Relaxed structures: Na2Li2SrP2

In Na2Li2SrP2, every Na atom was replaced by K, In or Hg. Each began in the structure of Na2Li2SrP2, and the atoms and the lattice relaxed within its symmetry.

Na2Li2SrP2 (R-3m), relaxed in LDA (GPAW):
{"group": "R-3m", "cell": {"a": 4.376, "c": 24.944}, "sites": [["Li", "6c", 0, 0, 0.4138], ["Na", "6c", 0, 0, 0.1356], ["P", "6c", 0, 0, 0.2559], ["Sr", "3a", 0, 0, 0]]}

Na2Li2SrP2 (R-3m), relaxed in LC-ωPBE (VASP):
{"group": "R-3m", "cell": {"a": 4.394, "c": 25.441}, "sites": [["Li", "6c", 0, 0, 0.4143], ["Na", "6c", 0, 0, 0.1352], ["P", "6c", 0, 0, 0.2548], ["Sr", "3a", 0, 0, 0]]}

K2Li2SrP2 (R-3m), relaxed in PBEsol (VASP):
{"group": "R-3m", "cell": {"a": 4.469, "c": 35.331}, "sites": [["K", "6c", 0, 0, 0.1081], ["Li", "6c", 0, 0, 0.3849], ["P", "6c", 0, 0, 0.2809], ["Sr", "3a", 0, 0, 0]]}

In2Li2SrP2 (R-3m), relaxed in PBEsol (VASP):
{"group": "R-3m", "cell": {"a": 4.166, "c": 29.473}, "sites": [["In", "6c", 0, 0, 0.1309], ["Li", "6c", 0, 0, 0.4132], ["P", "6c", 0, 0, 0.266], ["Sr", "3a", 0, 0, 0]]}

In2Li2SrP2 (R-3m), relaxed in rMS-RPBEl (VASP):
{"group": "R-3m", "cell": {"a": 4.237, "c": 30.075}, "sites": [["In", "6c", 0, 0, 0.1312], ["Li", "6c", 0, 0, 0.4136], ["P", "6c", 0, 0, 0.2658], ["Sr", "3a", 0, 0, 0]]}

Hg2Li2SrP2 (R-3m), unstable to distortion according to a learned potential, relaxed in PBEsol (VASP):
{"group": "R-3m", "cell": {"a": 4.297, "c": 26.312}, "sites": [["Hg", "6c", 0, 0, 0.1339], ["Li", "6c", 0, 0, 0.4234], ["P", "6c", 0, 0, 0.2643], ["Sr", "3a", 0, 0, 0]]}

Hg2Li2SrP2 (R-3m), unstable to distortion according to a learned potential, relaxed in LDA (GPAW):
{"group": "R-3m", "cell": {"a": 4.25, "c": 25.976}, "sites": [["Hg", "6c", 0, 0, 0.1344], ["Li", "6c", 0, 0, 0.424], ["P", "6c", 0, 0, 0.2641], ["Sr", "3a", 0, 0, 0]]}

Hg2Li2SrP2 (R-3m), unstable to distortion according to a learned potential, relaxed in rMS-RPBEl (VASP):
{"group": "R-3m", "cell": {"a": 4.359, "c": 27.216}, "sites": [["Hg", "6c", 0, 0, 0.1342], ["Li", "6c", 0, 0, 0.4223], ["P", "6c", 0, 0, 0.2645], ["Sr", "3a", 0, 0, 0]]}

In2Li2SrP2 (R-3m), held on the lattice of Na2Li2SrP2, relaxed in r2SCAN (VASP):
{"group": "R-3m", "cell": {"a": 4.441, "c": 25.519}, "sites": [["In", "6c", 0, 0, 0.1342], ["Li", "6c", 0, 0, 0.4123], ["P", "6c", 0, 0, 0.2701], ["Sr", "3a", 0, 0, 0]]}

In2Li2SrP2 (R-3m), held on the lattice of Na2Li2SrP2, relaxed in PBEsol (VASP):
{"group": "R-3m", "cell": {"a": 4.427, "c": 25.35}, "sites": [["In", "6c", 0, 0, 0.1343], ["Li", "6c", 0, 0, 0.4127], ["P", "6c", 0, 0, 0.2702], ["Sr", "3a", 0, 0, 0]]}

In2Li2SrP2 (R-3m), held on the lattice of Na2Li2SrP2, relaxed in rMS-RPBEl (VASP):
{"group": "R-3m", "cell": {"a": 4.491, "c": 26.134}, "sites": [["In", "6c", 0, 0, 0.1346], ["Li", "6c", 0, 0, 0.4135], ["P", "6c", 0, 0, 0.2692], ["Sr", "3a", 0, 0, 0]]}
